Relaxed point defects in PdSO4 (C2/c)

Each is one defect in a periodic cell, named by the atoms that it adds and removes. Nearby atoms may have rearranged, and its site needn't be the most stable one. Unless it was free, the lattice is the bulk crystal's, which may come from another functional.

P in place of one S atom (O32PPd8S7, charge -1), loosely relaxed in r2SCAN:
48
Lattice="-7.4694 -6.0131 0.2744 7.4694 -6.0131 -0.2744 -1.0092 -6.0131 7.6263" pbc="T T T"
Pd 5.59 -7.498 -0.183
Pd 1.874 -4.518 -0.063
Pd 1.84 -10.522 -0.05
O 3.716 -7.712 0.592
O 0.022 -10.693 0.656
O 0.014 -4.703 0.715
O -3.713 -7.716 0.826
O 5.961 -6.394 1.397
O 2.277 -3.34 1.524
O 2.257 -9.369 1.576
O -1.459 -6.361 1.668
S 3.464 -8.548 1.782
P -0.246 -11.556 1.907
S -0.251 -5.541 1.906
O 4.688 -9.357 2.011
S -3.965 -8.549 2.031
O 0.963 -6.353 2.144
O 1.032 -12.384 2.15
O -2.762 -9.377 2.234
O 3.218 -7.711 2.986
O -0.52 -4.705 3.097
O -0.54 -10.7 3.157
O -4.208 -7.711 3.221
Pd 1.355 -7.524 3.75
Pd -2.361 -10.529 3.865
Pd -2.383 -4.522 3.874
Pd -6.083 -7.492 3.987
O 3.231 -10.332 4.387
O -0.476 -13.338 4.535
O -0.501 -7.322 4.518
O -4.242 -10.335 4.661
O 1.761 -8.68 5.363
O -1.942 -11.674 5.498
O -2.001 -5.692 5.473
S 2.978 -9.494 5.58
O -5.709 -8.674 5.627
S -0.739 -12.5 5.719
S -0.772 -6.488 5.718
S -4.498 -9.494 5.853
O 0.486 -11.699 5.961
O -3.273 -14.695 6.073
O -3.29 -8.671 6.082
O -7.043 -11.669 6.215
O 2.722 -10.33 6.774
O -1.005 -13.34 6.917
O -1.029 -7.332 6.899
O -4.752 -10.329 7.049
Pd -2.86 -13.543 7.686

P in place of one S atom (O32PPd8S7, charge +1), loosely relaxed in r2SCAN:
48
Lattice="-7.4694 -6.0131 0.2744 7.4694 -6.0131 -0.2744 -1.0092 -6.0131 7.6263" pbc="T T T"
Pd 5.57 -7.465 -0.174
Pd 1.849 -10.504 -0.058
Pd 1.901 -4.517 -0.052
O 3.722 -7.699 0.593
O 0.049 -10.678 0.66
O 0.047 -4.708 0.723
O -3.694 -7.709 0.833
O 5.966 -6.375 1.398
O 2.309 -3.35 1.545
O 2.245 -9.35 1.555
O -1.453 -6.361 1.66
S 3.464 -8.542 1.784
P -0.24 -11.536 1.908
S -0.243 -5.546 1.911
O 4.68 -9.36 2.001
S -3.947 -8.539 2.036
O 1.013 -12.406 2.142
O 0.968 -6.361 2.162
O -2.725 -9.343 2.26
O 3.205 -7.714 2.988
O -0.52 -10.667 3.149
O -0.532 -4.709 3.1
O -4.205 -7.698 3.23
Pd 5.082 -10.525 3.6
Pd 1.354 -7.524 3.768
Pd -2.328 -10.507 3.867
Pd -6.066 -7.478 3.99
O 3.238 -10.329 4.388
O -0.442 -13.31 4.513
O -0.496 -7.325 4.555
O -4.191 -10.305 4.671
O 1.762 -8.684 5.37
O -1.926 -11.657 5.482
O -1.994 -5.67 5.481
S 2.986 -9.492 5.585
O -5.676 -8.647 5.613
S -0.717 -12.482 5.71
S -0.776 -6.472 5.737
S -4.471 -9.472 5.864
O 0.504 -11.682 5.963
O -3.265 -14.688 6.073
O -3.263 -8.652 6.11
O -7.033 -11.663 6.232
O 2.738 -10.327 6.784
O -1.002 -13.333 6.892
O -1.048 -7.296 6.938
O -4.761 -10.315 7.047
Pd -2.853 -13.528 7.673

P in place of one S atom (O32PPd8S7, atomic moments summing to 1 μB), loosely relaxed in r2SCAN:
48
Lattice="-7.4694 -6.0131 0.2744 7.4694 -6.0131 -0.2744 -1.0092 -6.0131 7.6263" pbc="T T T"
Pd 5.576 -7.49 -0.181
Pd 1.843 -10.516 -0.052
O 3.716 -7.719 0.582
O 0.029 -10.695 0.655
O 0.022 -4.713 0.715
O -3.707 -7.717 0.837
O 5.979 -6.422 1.402
O 2.273 -3.345 1.534
O 2.252 -9.368 1.564
O -1.462 -6.368 1.668
S 3.469 -8.554 1.78
P -0.248 -11.544 1.906
S -0.251 -5.55 1.906
O 4.69 -9.363 2.003
S -3.971 -8.555 2.031
O 1.005 -12.419 2.139
O 0.965 -6.36 2.145
O -2.759 -9.376 2.246
O 3.208 -7.715 2.974
O -0.528 -4.715 3.098
O -0.539 -10.697 3.156
O -4.214 -7.719 3.229
Pd 5.088 -10.524 3.608
Pd 1.355 -7.517 3.759
Pd -2.355 -10.523 3.864
Pd -6.07 -7.476 3.995
O 3.23 -10.332 4.385
O -0.464 -13.329 4.517
O -0.5 -7.326 4.536
O -4.231 -10.329 4.663
O 1.761 -8.678 5.361
O -1.943 -11.677 5.479
O -2.004 -5.686 5.48
S 2.978 -9.494 5.581
O -5.701 -8.664 5.622
S -0.73 -12.497 5.712
S -0.781 -6.483 5.724
S -4.495 -9.494 5.855
O 0.488 -11.693 5.956
O -3.273 -14.694 6.075
O -3.289 -8.662 6.086
O -7.042 -11.672 6.232
O 2.723 -10.329 6.777
O -1.008 -13.342 6.899
O -1.045 -7.32 6.917
O -4.754 -10.326 7.05
Pd 0.865 -10.518 7.555
Pd -2.86 -13.538 7.68
